Relaxed point defects in GeO2 (I41/amd)

Each is one defect in a periodic cell, named by the atoms that it adds and removes. Nearby atoms may have rearranged, and its site needn't be the most stable one. Unless it was free, the lattice is the bulk crystal's, which may come from another functional.

Ga in place of one Ge atom (GaGe31O64, charge +1), loosely relaxed in r2SCAN:
96
Lattice="7.4106 7.4106 0 -7.4106 7.4106 0 0 7.4106 9.0349" pbc="T T T"
Ge 3.727 3.729 -0.001
Ge 0.007 11.078 0.019
Ge -3.626 7.476 0.071
O 0.618 1.633 0.21
O -3.803 5.603 0.371
O -0.035 5.557 0.403
O 3.734 5.57 0.371
O -0.026 9.241 0.384
O -3.629 9.297 0.424
O 3.661 9.265 0.383
O 0.092 12.877 0.427
O 0.023 3.523 1.73
O -3.66 7.424 1.913
O -0.027 7.398 1.877
O 3.699 7.407 1.865
O -3.744 11.135 1.879
O 0.014 11.073 1.909
O 3.701 11.128 1.86
O -0.114 14.796 1.918
Ge 3.703 5.569 2.25
Ge 3.718 9.256 2.246
Ge -0.01 5.549 2.266
Ge 0.003 9.246 2.268
Ge -3.684 9.304 2.301
Ge -0.002 12.93 2.29
Ge 3.69 12.965 2.256
Ge 0.062 16.562 2.315
O -1.844 5.486 2.624
O 1.826 5.522 2.628
O 1.86 9.244 2.619
O 5.576 9.271 2.623
O -1.86 12.919 2.645
O 1.845 13.005 2.647
O -5.528 9.217 2.683
O -1.848 9.279 2.654
O -0.007 5.522 4.133
O 0.01 9.254 4.136
O 3.715 9.268 4.118
O -3.72 12.979 4.122
O 3.71 12.975 4.121
O -3.691 9.291 4.17
O -0.007 12.956 4.161
O 0.007 16.675 4.164
Ge -1.833 9.264 4.52
Ge 1.861 9.279 4.48
Ge 5.559 9.263 4.51
Ge -5.557 12.967 4.522
Ge -1.868 12.957 4.517
Ge 1.854 12.987 4.51
Ge 5.547 12.952 4.516
Ge 1.871 16.68 4.555
O -1.862 7.402 4.871
O 1.85 7.416 4.868
O -5.55 11.124 4.915
O -1.851 11.12 4.909
O 1.885 11.128 4.862
O 5.564 11.101 4.91
O -1.884 14.813 4.899
O 1.84 14.83 4.897
O -1.818 9.255 6.383
O 1.808 9.29 6.354
O -5.548 12.985 6.409
O -1.922 12.975 6.409
O 1.869 12.97 6.376
O 5.507 12.961 6.389
O -1.885 16.648 6.402
O 1.831 16.679 6.415
Ge 1.745 7.466 6.719
Ge 1.893 11.135 6.731
Ge 5.521 14.82 6.742
Ge -1.86 11.099 6.772
Ge -1.868 14.812 6.767
Ge 1.832 14.82 6.765
Ge -1.844 18.522 6.782
Ge 1.844 18.537 6.787
O -0.025 7.298 7.114
O 0.012 11.157 7.115
O 3.661 14.834 7.122
O -3.696 11.108 7.172
O 3.722 11.075 7.154
O -0.016 14.792 7.156
O -0.005 18.521 7.166
O -3.873 14.842 7.287
O 1.884 11.207 8.606
O -1.856 14.796 8.631
O 1.829 14.79 8.65
O 5.466 14.923 8.605
O 1.852 18.487 8.649
O -1.808 11.016 8.657
O -1.842 18.549 8.661
O -5.75 15.381 8.815
Ge 0.062 11.206 8.953
Ga 7.211 14.624 9.034
Ge 0 14.825 9.033
Ge 3.667 14.83 9.012
Ge 3.693 18.515 9.033

Ga in place of one Ge atom (GaGe63O128, charge -1), relaxed in r2SCAN:
192
Lattice="-7.4106 -7.4106 -9.0349 -7.4106 7.4106 -9.0349 7.4106 -7.4106 -9.0349" pbc="T T T"
Ge -7.41 -5.581 -24.856
O -9.271 -5.545 -24.463
O -5.55 -5.545 -24.463
O -7.411 -5.546 -22.967
Ge -9.26 -5.556 -22.595
Ge -5.561 -5.556 -22.594
O -5.559 -7.41 -22.21
O -9.267 -3.705 -22.207
O -5.554 -3.705 -22.207
O -5.559 -5.56 -20.714
Ge -5.558 -7.411 -20.334
Ge -9.265 -3.708 -20.331
Ge -5.557 -3.707 -20.331
O -3.707 -11.109 -19.948
O -3.706 -7.411 -19.947
O -7.411 -3.712 -19.949
O -3.707 -3.711 -19.949
O -5.56 -7.411 -18.455
O -9.26 -3.713 -18.453
O -5.561 -3.712 -18.453
O -1.86 -11.099 -18.448
O -1.855 -7.41 -18.449
O -1.86 -3.724 -18.449
Ge -3.708 -7.411 -18.068
Ge 0 -7.41 -18.063
Ge -7.411 -3.707 -18.071
Ge -3.706 -3.706 -18.07
Ge 0 -11.124 -18.045
Ge 0 -3.696 -18.045
O 0.002 -12.926 -17.668
O -3.712 -9.26 -17.686
O -0.001 -9.26 -17.685
O -7.41 -5.56 -17.685
O -3.713 -5.561 -17.686
O 0.001 -5.561 -17.685
O -11.097 -1.86 -17.691
O -7.411 -1.855 -17.69
O -3.722 -1.86 -17.691
O -0.002 -1.895 -17.668
O 0 -11.098 -16.16
O -3.712 -7.411 -16.191
O 0 -7.41 -16.185
O -11.11 -3.707 -16.191
O -7.411 -3.706 -16.193
O -3.712 -3.707 -16.191
O 0 -3.723 -16.16
O -11.112 0 -16.206
O -7.41 0 -16.197
O -3.709 0 -16.205
O 0 0.001 -16.123
Ge -3.708 -9.264 -15.809
Ge 0 -9.265 -15.806
Ge -7.411 -5.558 -15.805
Ge -3.708 -5.557 -15.809
Ge 0 -5.556 -15.806
Ge -7.411 -1.852 -15.812
Ge -11.116 -1.847 -15.816
Ge -3.704 -1.847 -15.816
Ge 0 -1.829 -15.822
O -1.857 -9.254 -15.428
O 1.857 -9.254 -15.428
O -5.56 -5.559 -15.426
O -1.857 -5.567 -15.428
O 1.857 -5.568 -15.428
O -9.261 -1.852 -15.43
O -5.56 -1.852 -15.43
O -1.86 -1.866 -15.428
O 1.86 -1.866 -15.429
O -9.261 1.852 -15.43
O -5.56 1.852 -15.43
O -3.705 -9.267 -13.932
O 0 -9.259 -13.929
O -7.411 -5.558 -13.929
O -3.705 -5.554 -13.932
O 0 -5.562 -13.929
O 0 -1.864 -13.933
O -11.114 -1.848 -13.934
O -7.411 -1.849 -13.934
O -3.708 -1.848 -13.934
O -11.114 1.849 -13.934
O -3.708 1.849 -13.934
O -7.411 1.85 -13.934
Ge -1.852 -9.263 -13.552
Ge 1.852 -9.263 -13.552
Ge -1.852 -5.558 -13.552
Ge 1.852 -5.558 -13.552
Ge -9.265 -1.854 -13.552
Ge -5.556 -1.854 -13.552
Ge -1.849 -1.854 -13.56
Ge 1.849 -1.854 -13.56
Ge -9.265 1.855 -13.552
Ge -5.556 1.855 -13.552
Ge -5.556 -9.26 -13.545
Ge -5.556 -5.561 -13.545
O -5.547 -7.41 -13.172
O -1.849 -7.411 -13.175
O 1.848 -7.411 -13.175
O -9.259 -3.703 -13.171
O -5.562 -3.703 -13.171
O -1.856 -3.706 -13.172
O 1.856 -3.706 -13.172
O -9.26 0 -13.171
O -5.561 0 -13.171
O -1.852 0 -13.175
O -9.259 3.703 -13.171
O -5.562 3.703 -13.171
O -5.545 -9.271 -11.677
O -1.843 -9.268 -11.677
O 1.843 -9.268 -11.677
O -1.843 -5.553 -11.677
O 1.843 -5.553 -11.677
O -5.545 -5.55 -11.676
O -9.263 -1.85 -11.675
O -1.852 -1.85 -11.679
O 1.851 -1.85 -11.679
O -5.559 -1.85 -11.675
O -9.263 1.85 -11.675
O -5.559 1.85 -11.675
O -1.852 1.851 -11.679
Ge -5.582 -7.411 -11.284
Ge -1.855 -7.41 -11.299
Ge 1.855 -7.411 -11.299
Ge -9.258 -3.706 -11.288
Ge -5.563 -3.706 -11.288
Ge -1.854 -3.703 -11.296
Ge 1.854 -3.703 -11.296
Ge -9.262 0 -11.293
Ge -5.559 0 -11.293
Ge -1.852 0 -11.3
Ge -9.258 3.706 -11.288
Ge -5.563 3.706 -11.288
O -3.687 -7.411 -10.945
O 0 -7.411 -10.92
O 3.687 -7.411 -10.944
O -7.411 -3.702 -10.899
O -3.703 -3.699 -10.914
O 0 -3.699 -10.914
O -7.411 0 -10.907
O -3.705 0 -10.912
O 0 0 -10.914
O -7.411 3.702 -10.899
O -3.703 3.699 -10.914
O -5.516 -7.412 -9.437
O -1.85 -7.41 -9.42
O 1.849 -7.411 -9.42
O 5.515 -7.408 -9.437
O -5.55 -3.686 -9.414
O -1.849 -3.698 -9.418
O 1.849 -3.697 -9.418
O -5.556 0 -9.415
O -1.85 0.001 -9.42
O -5.55 3.689 -9.413
Ge -3.714 -7.411 -9.06
Ge 3.714 -7.41 -9.06
Ge 0 -7.411 -9.042
Ge -3.705 -3.704 -9.035
Ge 0 -3.703 -9.036
Ge 3.704 -3.704 -9.035
Ge -3.703 0 -9.033
Ge 0 0 -9.035
Ge -3.705 3.705 -9.035
O -3.689 -5.55 -8.656
O 0 -5.556 -8.655
O 3.687 -5.55 -8.656
O -3.697 -1.849 -8.651
O -3.698 1.849 -8.652
O 0 -1.85 -8.65
O -3.699 -3.703 -7.156
O 0 -3.705 -7.158
O 3.699 -3.703 -7.156
O -3.698 0 -7.156
O 0 0 -7.156
Ge -3.706 -5.563 -6.782
Ge 0 -5.559 -6.777
Ge 3.706 -5.563 -6.781
Ge -3.703 -1.854 -6.774
Ge 0 -1.852 -6.77
Ge -3.703 1.854 -6.774
O -1.851 -1.852 -6.391
O 1.851 -1.852 -6.391
O -1.851 1.852 -6.391
O -3.706 -1.856 -4.897
O 0 -1.852 -4.895
O -3.706 1.857 -4.898
Ge -1.854 -1.849 -4.51
Ge -1.855 1.849 -4.51
O -1.864 0 -4.137
O -1.866 -1.86 -2.641
O -1.866 1.861 -2.642
Ge -1.829 0 -2.249
O 0 0.001 -1.947
Ga 0 0.001 0

Ga in place of one Ge atom (GaGe63O128, atomic moments summing to 0.9 μB), loosely relaxed in r2SCAN:
192
Lattice="-7.4106 -7.4106 -9.0349 -7.4106 7.4106 -9.0349 7.4106 -7.4106 -9.0349" pbc="T T T"
Ge -7.41 -5.567 -24.846
O -5.551 -9.268 -24.469
O -5.551 -5.553 -24.469
O -7.411 -5.545 -22.965
Ge -9.261 -5.558 -22.592
Ge -5.561 -5.558 -22.591
O -5.556 -7.411 -22.21
O -9.267 -3.706 -22.21
O -5.555 -3.706 -22.21
O -5.556 -9.262 -20.713
O -5.556 -5.559 -20.713
Ge -5.558 -7.411 -20.332
Ge -9.262 -3.708 -20.333
Ge -5.558 -3.707 -20.333
O -3.706 -11.112 -19.95
O -3.705 -7.411 -19.947
O -7.41 -3.71 -19.95
O -3.706 -3.709 -19.95
O -5.559 -7.41 -18.454
O -1.855 -7.41 -18.45
O -9.263 -3.711 -18.455
O -5.56 -3.709 -18.454
O -1.859 -11.102 -18.446
O -1.859 -3.72 -18.445
Ge -3.708 -7.411 -18.069
Ge -7.412 -3.708 -18.073
Ge -3.708 -3.707 -18.071
Ge -0.001 -11.117 -18.048
Ge -0.001 -3.704 -18.048
O 0.002 -12.929 -17.667
O -3.71 -9.262 -17.687
O -0.001 -9.26 -17.685
O -7.411 -5.559 -17.687
O -3.711 -5.56 -17.687
O 0 -5.562 -17.685
O -11.101 -1.858 -17.695
O -7.411 -1.854 -17.691
O -3.719 -1.858 -17.695
O 0 -1.892 -17.667
O -0.001 -11.1 -16.161
O -3.71 -7.411 -16.192
O 0 -7.41 -16.188
O -11.112 -3.706 -16.192
O -7.411 -3.705 -16.195
O -3.71 -3.706 -16.191
O -0.001 -3.721 -16.161
O -11.112 0 -16.206
O -7.411 0 -16.194
O -3.713 0 -16.205
O -0.001 0 -16.114
Ge -3.707 -9.262 -15.808
Ge 0 -9.261 -15.805
Ge -7.411 -5.558 -15.809
Ge -3.707 -5.559 -15.808
Ge 0 -5.559 -15.805
Ge -7.411 -1.853 -15.814
Ge -11.112 -1.849 -15.819
Ge -3.709 -1.849 -15.818
Ge 0 -1.843 -15.811
O -1.856 -9.256 -15.429
O 1.856 -9.257 -15.429
O -9.262 -5.556 -15.429
O -5.559 -5.556 -15.429
O -1.856 -5.566 -15.429
O 1.856 -5.565 -15.429
O -9.261 -1.852 -15.431
O -5.56 -1.853 -15.431
O -1.86 -1.857 -15.434
O -9.261 1.851 -15.431
O -5.56 1.853 -15.431
O -1.86 1.856 -15.435
O -3.707 -9.267 -13.932
O -0.001 -9.256 -13.93
O -7.411 -5.556 -13.932
O -3.707 -5.555 -13.932
O -0.001 -5.565 -13.93
O -11.116 -1.85 -13.939
O -7.411 -1.852 -13.935
O -3.707 -1.851 -13.938
O -0.001 -1.865 -13.93
O -11.116 1.851 -13.939
O -7.411 1.853 -13.935
O -3.707 1.851 -13.938
Ge -5.558 -9.261 -13.55
Ge -1.854 -9.264 -13.553
Ge 1.853 -9.264 -13.553
Ge -5.558 -5.561 -13.55
Ge -1.854 -5.557 -13.553
Ge 1.853 -5.557 -13.553
Ge -9.264 -1.853 -13.553
Ge -5.558 -1.854 -13.553
Ge -1.851 -1.853 -13.557
Ge 1.849 -1.853 -13.557
Ge -9.264 1.853 -13.553
Ge -5.558 1.853 -13.553
O -5.545 -7.411 -13.177
O -1.845 -7.411 -13.177
O 1.845 -7.411 -13.177
O -9.261 -3.704 -13.168
O -5.56 -3.705 -13.168
O -1.856 -3.705 -13.175
O 1.856 -3.705 -13.175
O -9.262 0 -13.172
O -5.56 0 -13.172
O -1.855 0 -13.175
O -9.261 3.705 -13.168
O -5.56 3.705 -13.168
O -1.845 -9.267 -11.677
O 1.845 -9.266 -11.677
O -9.268 -5.55 -11.673
O -5.554 -5.55 -11.672
O -1.845 -5.554 -11.677
O 1.845 -5.555 -11.677
O -5.558 -1.85 -11.676
O -1.854 -1.851 -11.679
O -9.263 -1.85 -11.676
O -9.263 1.851 -11.676
O -5.558 1.85 -11.676
O -1.854 1.851 -11.679
Ge -5.564 -7.411 -11.296
Ge -1.85 -7.41 -11.302
Ge 1.852 -7.41 -11.301
Ge -9.259 -3.7 -11.287
Ge -5.562 -3.7 -11.287
Ge -1.852 -3.703 -11.299
Ge 1.852 -3.703 -11.298
Ge -9.263 0 -11.293
Ge -5.557 0 -11.293
Ge -1.852 0 -11.297
Ge -9.259 3.701 -11.287
Ge -5.562 3.701 -11.287
O -7.409 -7.41 -10.995
O -3.688 -7.411 -10.947
O 0.001 -7.411 -10.919
O 3.689 -7.411 -10.945
O -7.41 -3.701 -10.902
O -3.704 -3.703 -10.915
O 0 -3.702 -10.915
O -7.41 0 -10.912
O -3.705 0 -10.912
O 0 0 -10.914
O -7.41 3.7 -10.901
O -3.704 3.702 -10.915
O -5.52 -7.412 -9.441
O -1.85 -7.41 -9.421
O 1.848 -7.411 -9.42
O 5.518 -7.409 -9.44
O -5.554 -3.69 -9.411
O -1.852 -3.7 -9.42
O 1.85 -3.7 -9.42
O -5.557 0 -9.415
O -1.852 0 -9.419
O -5.554 3.692 -9.41
Ge -3.708 -7.411 -9.06
Ge 3.706 -7.411 -9.059
Ge -0.001 -7.411 -9.038
Ge -3.704 -3.704 -9.036
Ge -0.001 -3.703 -9.038
Ge 3.703 -3.703 -9.036
Ge -7.411 0 -9.035
Ge -3.704 0 -9.035
Ge 0 0 -9.036
Ge -3.704 3.703 -9.036
O -3.691 -5.553 -8.661
O -0.001 -5.557 -8.656
O 3.69 -5.553 -8.66
O -3.7 -1.852 -8.652
O 0 -1.852 -8.652
O -3.701 1.851 -8.652
O -3.702 -3.704 -7.157
O -0.001 -3.705 -7.16
O 3.701 -3.704 -7.157
O -3.701 0 -7.157
O 0 0 -7.158
Ge -3.702 -5.561 -6.784
Ge 0 -5.558 -6.779
Ge 3.702 -5.562 -6.784
Ge -3.703 -1.852 -6.774
Ge 0 -1.852 -6.774
Ge -3.704 1.852 -6.774
O -1.851 -1.855 -6.394
O 1.851 -1.855 -6.394
O -3.705 -1.856 -4.897
O -0.001 -1.855 -4.897
O -3.705 1.856 -4.898
Ge -1.853 -1.85 -4.515
Ge -1.854 1.85 -4.516
O -1.865 0 -4.141
O -1.857 -1.859 -2.637
O 1.856 -1.86 -2.637
Ge -1.844 0.001 -2.26
Ga -0.001 0.001 -0.001
